Relaxed structures from a DFT study of GeCl4 adsorbed on fluorinated monoclinic HfO2(-111), with 18.3 F per nm²

They can include metastable forms and reference structures, such as a clean host or a free molecule. Learned potentials proposed many of the starting structures, and made any amorphous part.

A slab (Cl4F48GeHf36O48), relaxed in r2SCAN+rVV10 with the first 48 atoms held:
137
Lattice="11.8704 0 0 -4.9449 11.0328 0 0 0 32" pbc="T T F"
F 9.338 1.95 5.002
F 3.736 5.632 5
F -1.868 9.308 5
F 0.893 5.012 5.549
F 6.496 1.331 5.55
F 7.156 8.689 5.55
F 2.478 2.905 5.79
F 8.741 6.584 5.793
F 3.136 10.257 5.793
F -0.059 2.375 5.91
F 6.208 6.051 5.912
F 0.603 9.726 5.913
F 7.902 3.656 6.112
F 2.297 7.333 6.113
F -3.308 11.009 6.113
F 10.588 0.273 6.436
F 4.982 3.952 6.436
F -0.624 7.63 6.437
O 4.238 0.622 6.831
Hf 9.644 2.478 6.787
O -1.368 4.301 6.831
Hf 4.039 6.155 6.787
O 4.898 7.978 6.832
Hf -1.566 9.832 6.787
Hf 6.326 0.195 7.047
Hf 0.721 3.875 7.045
Hf 6.986 7.552 7.046
Hf 3.796 2.488 7.232
Hf -1.809 6.166 7.234
Hf 4.457 9.844 7.234
F 8.348 0.873 7.5
F 2.743 4.551 7.499
F -2.862 8.229 7.502
Hf 0.484 0.349 7.714
Hf 6.749 4.027 7.713
Hf 1.143 7.705 7.713
F 1.806 2.053 7.871
O 5.873 2.157 7.941
F 8.072 5.729 7.873
O 0.267 5.835 7.941
F 2.467 9.407 7.875
O 6.533 9.512 7.942
O -0.677 2.062 8.205
O 5.588 5.74 8.205
O -0.017 9.419 8.206
O 8.494 3.226 8.455
O 2.889 6.904 8.455
O -2.716 10.583 8.455
O 3.811 2.914 9.169
O -1.793 6.589 9.174
O 4.472 10.268 9.172
O 6.6 0.202 9.478
O 0.995 3.881 9.477
O 7.264 7.559 9.484
O 0.212 0.249 9.816
O 6.476 3.928 9.815
O 0.871 7.607 9.816
Hf 5.503 1.972 10.088
Hf -0.1 5.649 10.09
Hf 6.162 9.328 10.091
O 4.209 0.42 10.266
Hf -0.294 2.311 10.296
O -1.394 4.096 10.271
Hf 5.974 5.988 10.298
O 4.871 7.775 10.267
Hf 0.368 9.667 10.299
O 9.63 1.683 10.532
Hf 8.529 3.469 10.513
O 4.027 5.362 10.536
Hf 2.925 7.149 10.514
O -1.58 9.039 10.537
Hf -2.679 10.827 10.512
Hf 8.342 0.131 10.717
Hf 2.739 3.81 10.713
Hf -2.865 7.482 10.719
O 1.758 1.853 10.983
O 8.027 5.524 10.988
O 2.421 9.207 10.988
O 7.242 1.902 11.331
O 1.641 5.581 11.331
O -3.964 9.257 11.342
O 4.429 2.861 11.637
O -1.173 6.537 11.645
O 5.092 10.222 11.639
O -0.27 2.543 12.351
O 6.006 6.233 12.35
O 0.404 9.923 12.351
O 2.646 0.055 12.606
O 8.911 3.717 12.609
O 3.312 7.408 12.607
F 0.172 0.049 12.943
O 2.365 3.62 12.852
F 6.432 3.725 12.937
O -3.239 7.287 12.852
F 0.83 7.415 12.925
O 3.028 10.979 12.858
Hf 1.487 1.763 13.081
Hf 7.755 5.431 13.088
Hf 2.15 9.116 13.087
F 5.493 1.22 13.319
F -0.106 4.878 13.303
F 6.149 8.575 13.309
Hf 4.441 3.281 13.575
Hf -1.153 6.957 13.579
Hf 5.104 10.639 13.578
Hf -3.685 9.254 13.732
Hf 7.519 1.902 13.763
Hf 1.916 5.575 13.764
O -1.6 8.831 13.911
O 9.607 1.475 13.977
Hf -1.411 3.299 14.038
O 4.008 5.152 13.956
Hf 4.856 6.978 14.036
Hf -0.753 10.657 14.036
F 3.244 1.825 14.379
F -2.347 5.497 14.373
F 3.906 9.187 14.383
F 0.338 2.123 14.691
F 6.589 5.785 14.685
F 0.985 9.459 14.692
F 8.311 3.389 14.913
F 2.729 7.057 14.912
F -2.879 10.708 14.914
F 5.771 2.869 15.016
F 0.225 6.508 14.983
F 6.431 10.222 15.016
F 1.776 4.411 15.248
F 7.999 8.089 15.215
F 7.35 0.753 15.253
F 4.524 0.158 15.814
F -1.092 3.828 15.82
F 5.186 7.511 15.817
Cl -1.308 8.092 17.149
Cl 8.1 5.697 17.511
Cl 7.391 9.048 18.196
Ge -3.029 7.521 18.275
Cl -2.414 7.236 20.276

A slab (Cl4F48GeHf36O48), relaxed in r2SCAN+rVV10 with the first 48 atoms held:
137
Lattice="11.8704 0 0 -4.9449 11.0328 0 0 0 32" pbc="T T F"
F 9.338 1.95 5.002
F 3.736 5.632 5
F -1.868 9.308 5
F 0.893 5.012 5.549
F 6.496 1.331 5.55
F 7.156 8.689 5.55
F 2.478 2.905 5.79
F 8.741 6.584 5.793
F 3.136 10.257 5.793
F -0.059 2.375 5.91
F 6.208 6.051 5.912
F 0.603 9.726 5.913
F 7.902 3.656 6.112
F 2.297 7.333 6.113
F -3.308 11.009 6.113
F 10.588 0.273 6.436
F 4.982 3.952 6.436
F -0.624 7.63 6.437
O 4.238 0.622 6.831
Hf 9.644 2.478 6.787
O -1.368 4.301 6.831
Hf 4.039 6.155 6.787
O 4.898 7.978 6.832
Hf -1.566 9.832 6.787
Hf 6.326 0.195 7.047
Hf 0.721 3.875 7.045
Hf 6.986 7.552 7.046
Hf 3.796 2.488 7.232
Hf -1.809 6.166 7.234
Hf 4.457 9.844 7.234
F 8.348 0.873 7.5
F 2.743 4.551 7.499
F -2.862 8.229 7.502
Hf 0.484 0.349 7.714
Hf 6.749 4.027 7.713
Hf 1.143 7.705 7.713
F 1.806 2.053 7.871
O 5.873 2.157 7.941
F 8.072 5.729 7.873
O 0.267 5.835 7.941
F 2.467 9.407 7.875
O 6.533 9.512 7.942
O -0.677 2.062 8.205
O 5.588 5.74 8.205
O -0.017 9.419 8.206
O 8.494 3.226 8.455
O 2.889 6.904 8.455
O -2.716 10.583 8.455
O 3.811 2.912 9.172
O -1.794 6.59 9.172
O 4.472 10.27 9.171
O 6.6 0.203 9.478
O 0.999 3.881 9.483
O 7.26 7.556 9.479
O 0.211 0.25 9.816
O 6.476 3.929 9.816
O 0.872 7.604 9.816
Hf 5.505 1.971 10.089
Hf -0.103 5.65 10.091
Hf 6.163 9.327 10.089
O 4.211 0.419 10.272
Hf -0.291 2.311 10.298
O -1.394 4.097 10.267
Hf 5.973 5.989 10.298
O 4.869 7.775 10.266
Hf 0.367 9.666 10.296
O 9.633 1.685 10.537
Hf 8.53 3.471 10.514
O 4.026 5.362 10.537
Hf 2.926 7.149 10.511
O -1.581 9.038 10.532
Hf -2.681 10.824 10.513
Hf 8.344 0.132 10.714
Hf 2.74 3.805 10.718
Hf -2.868 7.486 10.717
O 1.762 1.847 10.988
O 8.026 5.529 10.988
O 2.419 9.208 10.983
O 7.246 1.903 11.331
O 1.641 5.58 11.341
O -3.968 9.257 11.332
O 4.433 2.86 11.644
O -1.173 6.544 11.639
O 5.089 10.216 11.638
O -0.26 2.556 12.35
O 6.009 6.246 12.351
O 0.39 9.898 12.351
O 2.646 0.04 12.609
O 8.917 3.731 12.607
O 3.306 7.41 12.606
F 0.167 0.048 12.938
O 2.367 3.61 12.851
F 6.435 3.737 12.925
O -3.237 7.301 12.858
F 0.832 7.404 12.943
O 3.025 10.975 12.852
Hf 1.49 1.754 13.087
Hf 7.756 5.438 13.087
Hf 2.148 9.118 13.081
F 5.499 1.201 13.303
F -0.115 4.898 13.31
F 6.153 8.575 13.319
Hf 4.452 3.28 13.578
Hf -1.161 6.962 13.578
Hf 5.101 10.637 13.576
Hf 1.921 5.577 13.732
Hf 7.521 1.898 13.765
Hf -3.691 9.257 13.762
O 4.006 5.154 13.912
O 9.612 1.475 13.957
Hf -1.409 3.301 14.036
Hf 4.853 6.979 14.035
O -1.603 8.83 13.977
Hf -0.751 10.655 14.038
F 3.259 1.82 14.372
F -2.358 5.509 14.383
F 3.904 9.18 14.379
F 0.324 2.108 14.685
F 6.59 5.782 14.692
F 0.999 9.478 14.691
F 8.333 3.38 14.911
F 2.726 7.032 14.914
F -2.899 10.744 14.913
F 5.828 2.832 14.983
F 0.166 6.544 15.016
F 6.431 10.225 15.017
F 7.38 0.735 15.249
F 1.735 4.412 15.215
F 8.011 8.108 15.253
F 4.513 0.151 15.82
F -1.081 3.833 15.817
F 5.185 7.514 15.814
Cl 4.299 4.433 17.156
Cl 1.861 2.008 17.502
Cl 1.116 5.347 18.205
Ge 2.583 3.836 18.277
Cl 3.198 3.547 20.279

A slab (Cl4F48GeHf36O48), relaxed in r2SCAN+rVV10 with the first 48 atoms held:
137
Lattice="11.8704 0 0 -4.9449 11.0328 0 0 0 32" pbc="T T F"
F 9.338 1.95 5.002
F 3.736 5.632 5
F -1.868 9.308 5
F 0.893 5.012 5.549
F 6.496 1.331 5.55
F 7.156 8.689 5.55
F 2.478 2.905 5.79
F 8.741 6.584 5.793
F 3.136 10.257 5.793
F -0.059 2.375 5.91
F 6.208 6.051 5.912
F 0.603 9.726 5.913
F 7.902 3.656 6.112
F 2.297 7.333 6.113
F -3.308 11.009 6.113
F 10.588 0.273 6.436
F 4.982 3.952 6.436
F -0.624 7.63 6.437
O 4.238 0.622 6.831
Hf 9.644 2.478 6.787
O -1.368 4.301 6.831
Hf 4.039 6.155 6.787
O 4.898 7.978 6.832
Hf -1.566 9.832 6.787
Hf 6.326 0.195 7.047
Hf 0.721 3.875 7.045
Hf 6.986 7.552 7.046
Hf 3.796 2.488 7.232
Hf -1.809 6.166 7.234
Hf 4.457 9.844 7.234
F 8.348 0.873 7.5
F 2.743 4.551 7.499
F -2.862 8.229 7.502
Hf 0.484 0.349 7.714
Hf 6.749 4.027 7.713
Hf 1.143 7.705 7.713
F 1.806 2.053 7.871
O 5.873 2.157 7.941
F 8.072 5.729 7.873
O 0.267 5.835 7.941
F 2.467 9.407 7.875
O 6.533 9.512 7.942
O -0.677 2.062 8.205
O 5.588 5.74 8.205
O -0.017 9.419 8.206
O 8.494 3.226 8.455
O 2.889 6.904 8.455
O -2.716 10.583 8.455
O 3.812 2.915 9.169
O -1.794 6.59 9.175
O 4.472 10.268 9.172
O 6.601 0.202 9.478
O 0.995 3.882 9.477
O 7.263 7.558 9.484
O 0.211 0.249 9.816
O 6.476 3.929 9.815
O 0.871 7.606 9.816
Hf 5.504 1.972 10.087
Hf -0.101 5.65 10.091
Hf 6.163 9.328 10.091
O 4.209 0.42 10.263
Hf -0.293 2.311 10.295
O -1.394 4.097 10.271
Hf 5.974 5.988 10.3
O 4.871 7.774 10.27
Hf 0.367 9.667 10.297
O 9.63 1.684 10.533
Hf 8.528 3.47 10.514
O 4.027 5.362 10.537
Hf 2.925 7.148 10.513
O -1.581 9.039 10.536
Hf -2.679 10.826 10.512
Hf 8.343 0.133 10.716
Hf 2.739 3.808 10.712
Hf -2.866 7.482 10.721
O 1.758 1.853 10.982
O 8.026 5.525 10.989
O 2.422 9.206 10.986
O 7.243 1.903 11.331
O 1.64 5.58 11.333
O -3.966 9.257 11.342
O 4.432 2.86 11.636
O -1.174 6.537 11.649
O 5.091 10.221 11.639
O 0.4 9.922 12.345
O -0.269 2.545 12.351
O 6.006 6.231 12.354
O 2.648 0.058 12.604
O 8.915 3.722 12.608
O 3.308 7.404 12.609
O 2.368 3.617 12.848
F 0.17 0.049 12.942
F 6.434 3.724 12.941
O -3.24 7.288 12.858
F 0.829 7.415 12.926
O 3.025 10.979 12.857
Hf 1.488 1.761 13.081
Hf 7.755 5.431 13.091
Hf 2.149 9.117 13.08
F 5.493 1.216 13.318
F -0.107 4.881 13.307
F 6.145 8.575 13.312
Hf 4.443 3.278 13.573
Hf -1.153 6.958 13.585
Hf 5.101 10.639 13.578
Hf -3.689 9.254 13.736
Hf 7.518 1.899 13.768
Hf 1.921 5.574 13.756
O -1.604 8.832 13.914
O 9.606 1.475 13.974
Hf -1.411 3.298 14.035
O 4.013 5.149 13.954
Hf 4.855 6.977 14.041
Hf -0.755 10.656 14.036
F 3.245 1.825 14.38
F -2.347 5.5 14.381
F 3.9 9.186 14.382
F 0.337 2.12 14.69
F 6.6 5.796 14.696
F 0.98 9.466 14.679
F 8.312 3.389 14.911
F 2.734 7.044 14.916
F -2.882 10.716 14.909
F 5.773 2.861 15.015
F 0.233 6.512 14.985
F 6.425 10.228 15.017
F 1.78 4.401 15.235
F 7.991 8.11 15.229
F 7.354 0.746 15.257
F 4.518 0.151 15.818
F -1.091 3.825 15.819
F 5.177 7.514 15.821
Cl -1.562 7.971 17.107
Cl 1.753 8.852 17.684
Cl 0.722 5.575 18.118
Ge 0.171 7.599 18.303
Cl -0.339 8.04 20.305

A slab (Cl4F48GeHf36O48), relaxed in r2SCAN+rVV10 with the first 48 atoms held:
137
Lattice="11.8704 0 0 -4.9449 11.0328 0 0 0 32" pbc="T T F"
F 9.338 1.95 5.002
F 3.736 5.632 5
F -1.868 9.308 5
F 0.893 5.012 5.549
F 6.496 1.331 5.55
F 7.156 8.689 5.55
F 2.478 2.905 5.79
F 8.741 6.584 5.793
F 3.136 10.257 5.793
F -0.059 2.375 5.91
F 6.208 6.051 5.912
F 0.603 9.726 5.913
F 7.902 3.656 6.112
F 2.297 7.333 6.113
F -3.308 11.009 6.113
F 10.588 0.273 6.436
F 4.982 3.952 6.436
F -0.624 7.63 6.437
O 4.238 0.622 6.831
Hf 9.644 2.478 6.787
O -1.368 4.301 6.831
Hf 4.039 6.155 6.787
O 4.898 7.978 6.832
Hf -1.566 9.832 6.787
Hf 6.326 0.195 7.047
Hf 0.721 3.875 7.045
Hf 6.986 7.552 7.046
Hf 3.796 2.488 7.232
Hf -1.809 6.166 7.234
Hf 4.457 9.844 7.234
F 8.348 0.873 7.5
F 2.743 4.551 7.499
F -2.862 8.229 7.502
Hf 0.484 0.349 7.714
Hf 6.749 4.027 7.713
Hf 1.143 7.705 7.713
F 1.806 2.053 7.871
O 5.873 2.157 7.941
F 8.072 5.729 7.873
O 0.267 5.835 7.941
F 2.467 9.407 7.875
O 6.533 9.512 7.942
O -0.677 2.062 8.205
O 5.588 5.74 8.205
O -0.017 9.419 8.206
O 8.494 3.226 8.455
O 2.889 6.904 8.455
O -2.716 10.583 8.455
O 3.811 2.912 9.173
O -1.794 6.59 9.172
O 4.473 10.27 9.171
O 6.6 0.204 9.478
O 0.998 3.881 9.483
O 7.261 7.556 9.478
O 0.211 0.251 9.816
O 6.476 3.928 9.816
O 0.871 7.604 9.816
Hf 5.503 1.972 10.091
Hf -0.102 5.65 10.091
Hf 6.165 9.326 10.088
O 4.211 0.419 10.271
Hf -0.291 2.311 10.3
O -1.394 4.097 10.27
Hf 5.972 5.989 10.296
O 4.869 7.775 10.263
Hf 0.367 9.666 10.296
O 9.633 1.684 10.537
Hf 8.53 3.47 10.514
O 4.025 5.361 10.536
Hf 2.926 7.148 10.512
O -1.58 9.039 10.533
Hf -2.681 10.825 10.514
Hf 8.344 0.131 10.713
Hf 2.739 3.805 10.72
Hf -2.868 7.487 10.716
O 1.761 1.848 10.989
O 8.027 5.528 10.986
O 2.418 9.208 10.982
O 7.245 1.903 11.333
O 1.64 5.579 11.341
O -3.967 9.258 11.332
O 4.43 2.86 11.648
O -1.174 6.543 11.639
O 5.092 10.214 11.637
O 6.006 6.244 12.346
O -0.26 2.553 12.354
O 0.392 9.899 12.351
O 2.649 0.044 12.609
O 8.913 3.726 12.609
O 3.308 7.412 12.604
O 3.028 10.972 12.848
F 0.169 0.047 12.941
O 2.365 3.611 12.858
F 6.434 3.736 12.925
O -3.239 7.301 12.857
F 0.831 7.403 12.943
Hf 1.489 1.754 13.091
Hf 7.754 5.439 13.08
Hf 2.148 9.116 13.081
F 5.498 1.203 13.308
F -0.119 4.897 13.312
F 6.153 8.57 13.318
Hf 4.452 3.28 13.584
Hf -1.163 6.96 13.578
Hf 5.103 10.632 13.574
Hf 1.916 5.575 13.739
Hf 7.527 1.896 13.757
Hf -3.692 9.254 13.768
O 4.002 5.153 13.916
O 9.618 1.47 13.954
Hf -1.41 3.299 14.041
Hf 4.851 6.977 14.037
O -1.604 8.829 13.975
Hf -0.751 10.653 14.035
F 3.258 1.822 14.381
F -2.364 5.508 14.382
F 3.904 9.179 14.381
F 0.335 2.117 14.696
F 6.585 5.787 14.679
F 0.998 9.475 14.691
F 8.341 3.366 14.916
F 2.726 7.036 14.912
F -2.897 10.742 14.912
F 5.839 2.834 14.985
F 0.161 6.549 15.017
F 6.435 10.215 15.015
F 7.385 0.723 15.236
F 1.728 4.431 15.232
F 8.015 8.099 15.257
F 4.514 0.145 15.82
F -1.086 3.836 15.821
F 5.182 7.508 15.817
Cl 4.056 4.309 17.113
Cl 7.387 5.152 17.672
Cl 6.315 1.89 18.121
Ge 5.791 3.921 18.301
Cl 5.304 4.369 20.308
